Relaxed surfaces of CsK3Si2As4 (Pmma)

Miller indices refer to the conventional cell with roughly a = 6.3 Å, b = 13.3 Å, c = 7.4 Å. A slab's termination, or an adsorbate's site, needn't be the most stable one. Unless it was free, the lattice is the bulk crystal's, which may come from another functional.

A (130) slab (24 As, 6 Cs, 18 K and 12 Si atoms), relaxed in r2SCAN+rVV10 with the first 20 atoms held:
60
Lattice="7.5176 0 0 0 23.6412 0 0 0 25.9916" pbc="T T F"
As 2.492 7.738 12.003
As 2.517 19.52 11.951
K 0 21.523 11.996
Si 3.759 21.553 12.036
Cs 2.241 3.836 12.056
K 0 9.79 12.115
Si 3.759 9.761 12.075
K 2.562 15.657 12.056
As 2.492 23.576 12.108
As 2.517 11.793 12.16
As 5 16.963 13.832
Cs 5.276 1.279 13.936
As 5.025 5.18 13.884
K 4.956 13.099 13.936
K 0 18.966 13.876
Si 3.759 18.995 13.917
K 0 7.233 13.996
Si 3.759 7.203 13.956
As 5 9.236 14.041
As 5.025 21.018 13.989
K 0.096 3.278 7.492
K 0.039 15.128 7.626
As 2.6 0.978 8.133
As 2.77 5.057 8.171
As 2.619 12.791 8.186
As 2.675 16.879 8.436
Cs 2.338 8.609 8.454
Si 3.483 3.032 8.669
K 2.659 20.163 8.687
Si 3.438 14.847 8.803
K 7.505 0.413 9.83
K 0.03 12.334 9.984
Si 3.794 0.411 10.118
As 5.042 10.208 10.122
As 4.985 21.992 10.06
As 5.103 2.453 10.246
Si 3.829 12.238 10.178
As 5.101 14.292 10.335
Cs 5.363 6.127 10.436
K 5.065 17.746 10.589
K 2.453 11.01 15.402
Cs 2.155 22.629 15.556
As 2.415 2.662 15.746
As 2.416 14.464 15.657
Si 3.688 16.518 15.814
Si 3.724 4.704 15.874
As 2.532 6.765 15.932
As 2.475 18.548 15.869
K 7.487 16.422 16.007
K 0.013 4.702 16.161
Si 4.079 13.909 17.189
Si 4.035 2.083 17.323
K 4.859 8.594 17.304
Cs 5.179 20.147 17.538
As 4.842 11.877 17.555
As 4.748 0.058 17.821
As 4.899 15.965 17.806
As 4.917 4.137 17.859
K 7.479 13.628 18.366
K 7.422 1.837 18.499

A (131) slab (32 As, 8 Cs, 24 K and 16 Si atoms), relaxed in r2SCAN+rVV10 with the first 40 atoms held:
80
Lattice="9.8398 0 0 2.4493 20.1961 0 0 0 28.2596" pbc="T T F"
Si 6.968 4.192 11.625
K 8.193 14.222 11.554
Si 3.273 14.257 11.59
K 2.048 4.227 11.661
As 6.911 1.858 12.127
K 1.115 8.668 12.143
As 3.197 11.923 12.069
As 5.264 15.413 12.221
As 8.941 5.371 12.256
Cs 7.505 18.617 12.286
As 9.092 11.33 12.64
Cs 3.137 18.281 12.61
As 2.928 1.288 12.675
As 4.995 4.778 12.827
K 7.078 8.033 12.753
As 11.121 14.843 12.769
K 6.145 12.474 13.235
Si 4.92 2.445 13.306
K 9.84 2.479 13.342
Si 11.064 12.509 13.271
K 4.096 10.727 14.917
Si 2.872 0.697 14.988
K 7.792 0.732 15.024
Si 9.016 10.762 14.953
As 8.941 8.428 15.433
K 6.858 5.173 15.506
As 5.264 18.56 15.49
As 4.844 1.876 15.62
As 11.008 11.918 15.584
Cs 3.408 15.122 15.65
As 4.995 7.835 16.003
Cs 8.881 14.786 15.973
As 11.121 17.99 16.039
K 2.981 4.539 16.117
As 7.025 11.348 16.133
As 0.899 1.283 16.19
K 2.048 8.98 16.599
Si 6.968 9.014 16.635
Si 3.273 19.146 16.67
K 8.193 19.181 16.706
K 2.91 17.452 7.445
K 6.539 7.45 7.524
As 9.385 18.865 8.563
As 1.159 5.251 8.744
As 3.152 8.852 8.695
As 7.315 15.316 8.679
Si 7.544 17.618 8.683
Si 1.347 7.555 8.78
Cs 8.95 1.691 9.141
K 4.709 11.756 9.14
Cs 4.592 1.362 9.339
As 7.037 4.682 9.288
As 3.39 14.724 9.257
As 9.051 8.203 9.437
As 5.406 18.273 9.367
K 10.723 11.177 9.616
K 10.366 16.001 9.733
Si 8.997 5.847 9.911
K 4.212 6.036 9.88
Si 5.343 15.914 9.868
Si 4.939 7.359 18.349
K 9.724 7.171 18.38
Si 11.042 17.489 18.392
K 6.019 17.402 18.527
K 3.213 2.03 18.644
As 4.886 5.003 18.823
Cs 9.344 11.844 18.921
As 10.979 15.129 18.893
As 6.899 8.525 18.971
As 3.156 18.678 19.003
K 9.227 1.45 19.12
Cs 4.987 11.515 19.118
Si 2.749 5.651 19.479
As 2.938 7.956 19.516
As 0.945 4.355 19.565
Si 8.842 15.785 19.576
As 9.071 18.087 19.58
As 7.001 14.537 19.696
K 7.397 5.757 20.736
K 3.635 15.951 20.814

A (121) slab (24 As, 6 Cs, 18 K and 12 Si atoms), relaxed in r2SCAN+rVV10 with the first 24 atoms held:
60
Lattice="9.8398 0 0 -1.647 17.0367 0 0 0 28.3144" pbc="T T F"
K 0.401 15.478 12.121
Si 5.321 15.52 12.15
Si 1.225 7.041 12.177
K 6.145 7.082 12.206
K 1.334 11.029 12.526
As 3.197 8.321 12.564
As 1.168 4.852 13.13
As -0.748 7.853 13.24
As 7.025 4.402 13.781
Cs 9.152 1.514 13.965
Si 3.273 14.139 14.143
K 8.193 14.097 14.115
K 4.096 5.701 14.2
Si 9.016 5.66 14.171
Cs 4.784 1.248 14.349
As 5.264 15.397 14.534
As 3.197 11.946 15.074
As 1.281 14.946 15.184
K 1.115 8.769 15.789
As -0.748 11.477 15.751
K 6.145 12.716 16.109
Si 1.225 12.758 16.137
K 2.048 4.32 16.193
Si 6.968 4.279 16.165
K 0.669 9.787 7.874
As 7.413 10.809 8.912
Si 5.562 9.602 8.96
K 5.281 13.201 9
As 5.199 7.304 9.129
As 3.443 10.46 9.344
K 2.607 16.771 9.639
As 1.319 7.01 9.794
K 8.258 7.965 9.988
Si 3.279 8.238 10.175
As 1.18 1.076 10.335
Cs 3.299 4.178 10.271
Cs 8.708 3.853 10.501
Si 7.514 16.938 10.632
As 7.017 0.668 11.132
As 7.305 14.689 11.123
As 3.363 14.256 11.747
K 5.085 11.305 12.165
K 7.204 8.494 16.15
As 8.926 5.542 16.568
As 6.919 2.094 17.182
As 4.984 5.109 17.191
Si 4.775 2.861 17.682
Cs 3.581 15.945 17.814
As 2.916 1.686 17.98
Cs -0.85 15.62 18.044
Si -0.83 11.561 18.139
K 4.031 11.834 18.327
As 1.13 12.788 18.521
K -0.157 3.028 18.676
As 8.846 9.338 18.971
As 7.09 12.495 19.186
K 7.008 6.597 19.314
As 4.876 8.99 19.403
Si 6.727 10.197 19.355
K 1.78 10.011 20.44

A (111) slab (24 As, 6 Cs, 18 K and 12 Si atoms), relaxed in r2SCAN+rVV10 with the first 22 atoms held:
60
Lattice="9.8398 0 0 4.0964 14.8212 0 0 0 29.6891" pbc="T T F"
Cs 9.152 0.87 12.332
Cs 4.784 0.717 12.773
K 7.078 8.06 12.969
Si 6.968 4.125 13.707
K 2.048 4.172 13.723
As 8.941 5.462 13.734
K 4.096 11.442 13.674
Si 9.016 11.49 13.691
As 11.008 12.807 13.728
As 4.995 5.193 14.512
As 7.025 12.548 14.476
As 6.911 2.274 15.213
As 8.941 9.628 15.177
As 2.928 2.015 15.961
Si 4.92 3.331 15.998
K 9.84 3.379 16.015
As 4.995 9.359 15.955
K 11.888 10.649 15.966
Si 6.968 10.696 15.982
K 6.858 6.761 16.72
Cs 9.152 14.104 16.916
Cs 4.784 13.951 17.357
Cs 8.776 2.056 8.461
K 8.332 13.136 8.633
K 6.268 5.899 8.674
K 10.915 9.334 8.898
As 3.166 6.882 8.996
As 5.242 14.187 9.002
Si 13.266 13.104 9.615
Si 11.218 5.81 9.688
As 9.093 6.699 9.938
As 11.15 14.013 9.872
As 1.153 3.739 10.709
As 3.187 11.055 10.68
K 4.157 4.875 11.325
K 6.206 12.075 11.262
As 7.007 3.605 11.358
Si 8.994 4.853 11.434
As 9.094 10.908 11.361
Si 11.063 12.195 11.421
K 10.774 8.235 12.484
K 3.163 6.586 17.205
Si 2.873 2.626 18.268
As 4.842 3.913 18.328
Si 4.942 9.968 18.255
As 6.929 11.216 18.331
K 7.731 2.746 18.427
K 9.779 9.946 18.364
As 10.749 3.766 19.009
As 12.784 11.082 18.98
As 2.786 0.808 19.818
As 4.844 8.122 19.751
Si 2.719 9.011 20.001
Si 0.671 1.718 20.074
As 8.695 0.634 20.687
As 10.77 7.939 20.693
K 3.022 5.487 20.791
K 7.668 8.922 21.015
K 5.604 1.685 21.056
Cs 5.16 12.765 21.228

A (120) slab (24 As, 6 Cs, 18 K and 12 Si atoms), relaxed in r2SCAN+rVV10 with the first 28 atoms held:
60
Lattice="7.5176 0 0 0 18.9042 0 0 0 31.1" pbc="T T F"
As 5 8.885 12.893
As 2.492 18.289 12.85
K 0 16.255 13.148
K 0 6.913 13.248
Si 3.759 6.876 13.215
Si 3.759 16.292 13.182
As 5.025 4.879 13.546
As 2.517 14.284 13.503
Cs 5.276 1.066 14.374
K 2.562 10.518 14.374
As 2.517 6.753 15.245
As 5.025 16.157 15.202
K 0 14.123 15.5
Si 3.759 14.16 15.534
Si 3.759 4.744 15.566
K 0 4.781 15.6
As 2.492 2.747 15.898
As 5 12.151 15.855
K 4.956 8.386 16.726
Cs 2.241 17.838 16.726
As 5 4.621 17.597
As 2.492 14.025 17.553
Si 3.759 2.612 17.918
K 0 11.991 17.852
Si 3.759 12.028 17.885
K 0 2.649 17.952
As 5.025 0.615 18.25
As 2.517 10.019 18.207
K 0.668 10.442 7.731
As 5.302 8.672 8.825
Si 4.925 10.918 9.258
As 6.294 12.638 9.273
Cs 5.304 5.182 9.898
K 3.195 14.047 9.942
K 7.51 18.562 10.082
As 4.819 1.549 10.308
As 2.866 10.864 10.351
Si 3.888 8.767 10.768
K 0.096 9.554 10.99
As 2.459 6.937 11.222
As 5.067 16.48 11.171
Si 4.116 18.58 11.205
Cs 2.191 3.073 12.271
K 5.127 12.364 12.499
K 2.39 6.54 18.601
Cs 5.327 15.831 18.829
Si 3.402 0.324 19.894
As 2.45 2.424 19.929
As 5.059 11.967 19.878
K 7.422 9.351 20.11
Si 3.63 10.137 20.332
As 4.652 8.041 20.749
As 2.699 17.355 20.792
K 0.008 0.343 21.018
K 4.323 4.857 21.158
Cs 2.214 13.722 21.202
As 1.224 6.266 21.827
Si 2.593 7.986 21.842
As 2.216 10.232 22.275
K 6.849 8.462 23.369

A (010) slab (8 As, 2 Cs, 6 K and 4 Si atoms), relaxed in r2SCAN+rVV10 with the first 6 atoms held:
20
Lattice="6.3488 0 0 0 7.5176 0 0 0 30.385" pbc="T T F"
As 4.762 2.492 12.923
As 1.587 5.025 12.923
Cs 1.587 2.241 15.192
Cs 4.762 5.276 15.192
As 4.762 2.492 17.462
As 1.587 5.025 17.462
K 1.587 5.1 8.877
As 4.762 4.949 10.343
As 1.587 2.445 10.463
K 3.216 0.001 11.636
K 6.307 0.001 11.636
Si 3.181 3.729 11.667
Si 6.342 3.729 11.667
K 0.042 -0.001 18.749
K 3.133 -0.001 18.749
Si 0.007 3.788 18.718
Si 3.168 3.788 18.718
As 4.762 5.073 19.922
As 1.587 2.569 20.042
K 4.762 2.417 21.508

A (121) slab (24 As, 6 Cs, 18 K and 12 Si atoms), relaxed in r2SCAN+rVV10 with the first 24 atoms held:
60
Lattice="9.8398 0 0 -1.647 17.0367 0 0 0 28.4266" pbc="T T F"
Si 4.92 2.898 12.233
K 4.096 11.335 12.177
Si -0.824 11.377 12.206
K 0 2.939 12.262
Cs -0.959 15.523 12.412
As 1.168 12.635 12.596
As 8.941 9.184 13.137
As 7.025 12.184 13.246
As 4.995 8.715 13.813
K 6.858 6.007 13.851
Si 2.872 1.517 14.227
K 2.048 9.954 14.171
Si 6.968 9.996 14.2
K 7.792 1.558 14.256
As 4.844 2.798 14.614
K 2.981 5.506 14.575
As 1.168 16.365 15.18
As 0.899 2.329 15.29
As 7.025 15.915 15.831
Cs -0.688 13.027 16.015
Si 0.824 0.136 16.221
K 5.743 0.177 16.249
K 0 8.573 16.165
Si 4.92 8.615 16.193
K -1.298 14.028 7.848
Cs 4.844 0.704 8.649
As 5.424 15.041 8.775
Si 3.543 13.883 8.905
As 3.136 11.595 9.121
As 1.453 14.777 9.364
K 2.183 4.223 9.774
As -0.704 11.341 9.829
K 6.207 12.178 9.914
Si 1.267 12.556 10.207
K 0.765 8.557 10.323
As 8.941 5.567 10.503
Si 7.117 4.335 10.772
K 6.695 8.017 10.878
As 6.932 2.075 11.232
As 4.967 5.082 11.232
As 2.941 1.677 11.826
Cs 3.453 15.731 12.29
Cs 4.74 12.819 16.136
As 6.899 9.835 16.601
As 4.872 6.431 17.194
As 2.908 9.438 17.194
K 3.144 3.495 17.548
Si 2.723 7.178 17.654
As 0.899 5.946 17.924
K 9.075 2.956 18.104
Si 6.926 15.993 18.22
K 1.985 16.372 18.513
As 0.704 0.172 18.597
K 7.656 7.289 18.653
As 6.74 13.772 19.062
As 5.057 16.954 19.306
Si 4.65 14.666 19.521
As 2.768 13.508 19.652
Cs 4.996 10.809 19.778
K -0.349 14.522 20.579

A (120) slab (24 As, 6 Cs, 18 K and 12 Si atoms), relaxed in r2SCAN+rVV10 with the first 28 atoms held:
60
Lattice="7.5176 0 0 0 18.9042 0 0 0 31.1868" pbc="T T F"
As 2.517 6.753 12.937
As 5.025 16.157 12.893
K 0 14.123 13.192
Si 3.759 14.16 13.225
Si 3.759 4.744 13.258
K 0 4.781 13.292
As 5 12.151 13.546
As 2.492 2.747 13.59
K 4.956 8.386 14.418
Cs 2.241 17.838 14.418
As 2.492 14.025 15.245
As 5 4.621 15.289
K 0 11.991 15.543
K 0 2.649 15.643
Si 3.759 2.612 15.61
Si 3.759 12.028 15.577
As 5.025 0.615 15.942
As 2.517 10.019 15.898
K 2.562 6.254 16.769
Cs 5.276 15.706 16.769
As 2.517 2.489 17.64
As 5.025 11.893 17.597
K 0 9.859 17.895
Si 3.759 9.896 17.929
K 0 0.517 17.995
Si 3.759 0.48 17.961
As 5 7.887 18.25
As 2.492 17.387 18.293
K 0.826 17.238 7.596
As 6.402 0.754 8.717
As 5.434 15.668 8.864
Si 5.043 17.957 9.009
Cs 2.986 2.451 9.373
K 5.021 12.435 10.123
As 3.015 18.022 10.162
K 0.066 7.084 10.264
As 4.915 8.956 10.564
Si 3.984 15.946 10.747
K 0.173 16.83 10.948
As 5.08 4.907 11.246
As 2.48 14.187 11.234
Si 4.188 7.039 11.345
Cs 5.42 1.042 12.335
K 2.511 10.297 12.454
K 5.007 4.343 18.733
Cs 2.098 13.598 18.852
Si 3.329 7.601 19.841
As 2.437 9.732 19.94
As 5.038 0.453 19.952
K 7.344 16.714 20.239
Si 3.534 17.598 20.439
As 2.603 5.684 20.623
K 7.452 7.556 20.923
As 4.503 15.522 21.025
K 2.496 2.205 21.064
Cs 4.532 12.189 21.814
Si 2.475 15.587 22.178
As 2.083 17.876 22.322
As 1.116 13.886 22.47
K 6.692 16.306 23.591

A (131) slab (32 As, 8 Cs, 24 K and 16 Si atoms), relaxed in r2SCAN+rVV10 with the first 40 atoms held:
80
Lattice="9.8398 0 0 2.4493 20.1961 0 0 0 31.6231" pbc="T T F"
As 9.092 11.33 12.64
Cs 3.137 18.281 12.61
As 2.928 1.288 12.675
As 4.995 4.778 12.827
K 7.078 8.033 12.753
As 11.121 14.843 12.769
K 6.145 12.474 13.235
Si 4.92 2.445 13.306
K 9.84 2.479 13.342
Si 11.064 12.509 13.271
K 4.096 10.727 14.917
Si 2.872 0.697 14.988
K 7.792 0.732 15.024
Si 9.016 10.762 14.953
As 8.941 8.428 15.433
K 6.858 5.173 15.506
As 5.264 18.56 15.49
As 4.844 1.876 15.62
As 11.008 11.918 15.584
Cs 3.408 15.122 15.65
As 4.995 7.835 16.003
Cs 8.881 14.786 15.973
As 11.121 17.99 16.039
K 2.981 4.539 16.117
As 7.025 11.348 16.133
As 0.899 1.283 16.19
K 2.048 8.98 16.599
Si 6.968 9.014 16.635
Si 3.273 19.146 16.67
K 8.193 19.181 16.706
K 9.84 7.232 18.281
Si 4.92 7.267 18.317
K 6.145 17.433 18.388
Si 11.064 17.399 18.352
As 4.844 4.934 18.796
K 2.762 1.678 18.87
As 6.911 8.423 18.948
As 11.008 15.065 18.854
Cs 9.152 11.627 19.013
As 3.197 18.578 18.983
K 2.843 17.759 7.658
As 9.425 18.885 8.626
As 7.392 15.322 8.762
Si 7.614 17.618 8.801
As 3.426 14.795 9.305
Cs 4.719 1.17 9.366
As 5.479 18.263 9.507
K 11.088 12.394 9.618
Si 5.404 15.913 9.938
K 10.424 16.158 9.862
K 2.21 4.24 11.208
Si 3.318 14.267 11.606
K 8.173 14.289 11.624
As 3.177 11.891 12.092
As 6.933 1.843 12.157
Si 7.136 4.153 12.189
As 8.977 5.407 12.162
As 5.26 15.438 12.31
Cs 7.494 18.51 12.499
K 10.823 8.571 12.711
K 8.857 1.141 18.912
Cs 4.795 11.397 19.124
As 7.029 14.47 19.314
Si 2.704 5.558 19.434
As 0.863 4.305 19.461
As 2.906 7.869 19.466
As 9.112 18.017 19.531
K 4.116 15.619 20
Si 8.971 15.641 20.017
K 7.629 5.472 20.415
Si 6.885 13.995 21.685
K 1.866 13.75 21.761
K 11.041 17.514 22.005
As 6.81 11.645 22.117
Cs 5.121 8.542 22.257
As 8.863 15.113 22.318
Si 4.675 12.29 22.822
As 4.898 14.586 22.861
As 2.864 11.023 22.997
K 9.446 12.149 23.965

A (111) slab (24 As, 6 Cs, 18 K and 12 Si atoms), relaxed in r2SCAN+rVV10 with the first 20 atoms held:
60
Lattice="9.8398 0 0 4.0964 14.8212 0 0 0 29.4648" pbc="T T F"
As 6.911 2.274 12.81
As 8.941 9.628 12.773
As 2.928 2.015 13.557
Si 4.92 3.331 13.594
K 9.84 3.379 13.611
As 4.995 9.359 13.551
K 11.888 10.649 13.562
Si 6.968 10.696 13.579
K 6.858 6.761 14.316
Cs 9.152 14.104 14.512
Cs 4.784 13.951 14.953
K 2.981 6.473 15.149
Si 2.872 2.538 15.886
K 7.792 2.585 15.903
As 4.844 3.875 15.914
Si 4.92 9.902 15.87
K 9.84 9.855 15.854
As 6.911 11.219 15.908
As 10.739 3.605 16.691
As 12.768 10.96 16.655
K 6.001 11.117 7.507
As 1.226 3.991 8.284
As 3.001 9.978 8.315
K 4.38 5.09 8.519
K 10.507 7.54 8.737
As 7.101 3.417 9.037
As 8.848 10.485 8.973
Si 11.098 10.993 9.239
Si 9.191 4.328 9.381
Cs 9.064 0.636 10.126
Cs 4.556 0.68 10.502
K 6.791 8.094 10.881
K 4.202 11.264 11.028
As 10.971 12.556 10.981
Si 8.876 11.365 11.185
Si 6.957 4.115 11.305
K 2.111 4.423 11.37
As 8.889 5.523 11.373
As 6.988 12.527 12.003
As 5.016 5.192 12.068
As 4.823 8.041 17.397
As 2.852 0.707 17.462
As 10.791 7.71 18.092
K 7.729 8.811 18.095
Si 2.883 9.118 18.159
Si 0.963 1.869 18.28
K 5.638 1.97 18.437
As 8.709 0.678 18.484
K 3.049 5.14 18.584
Cs 5.284 12.554 18.962
Cs 10.616 12.597 19.339
Si 10.489 8.905 20.084
Si 8.582 2.241 20.226
As 2.738 9.817 20.427
As 0.991 2.749 20.492
K 9.172 5.694 20.728
K 5.46 8.144 20.946
As 6.839 3.256 21.15
As 8.613 9.243 21.181
K 3.839 2.117 21.958

A (010) slab (16 As, 4 Cs, 12 K and 8 Si atoms), relaxed in r2SCAN+rVV10 with the first 22 atoms held:
40
Lattice="6.3488 0 0 0 7.5176 0 0 0 44.39" pbc="T T F"
Cs 1.587 2.241 15.192
Cs 4.762 5.276 15.192
As 4.762 2.492 17.462
As 1.587 5.025 17.462
Si 0 3.759 18.718
Si 3.174 3.759 18.718
K 0 0 18.768
K 3.174 0 18.768
As 1.587 2.517 19.991
As 4.762 5 19.991
K 4.762 2.562 22.195
K 1.587 4.956 22.195
As 1.587 2.517 24.399
As 4.762 5 24.399
K 0 0 25.622
K 3.174 0 25.622
Si 0 3.759 25.672
Si 3.174 3.759 25.672
As 4.762 2.492 26.928
As 1.587 5.025 26.928
Cs 1.587 2.241 29.197
Cs 4.762 5.276 29.197
K 1.587 4.989 8.932
As 4.762 4.793 10.346
As 1.587 2.29 10.475
K 3.244 7.418 11.649
K 6.279 7.418 11.649
Si 3.193 3.58 11.672
Si 6.331 3.58 11.672
As 1.587 4.942 12.802
As 4.762 2.416 13.037
As 1.587 5.101 31.353
As 4.762 2.576 31.588
K 0.07 0.1 32.741
K 3.105 0.1 32.741
Si 0.018 3.937 32.718
Si 3.156 3.937 32.718
As 4.762 5.227 33.915
As 1.587 2.724 34.044
K 4.762 2.528 35.458
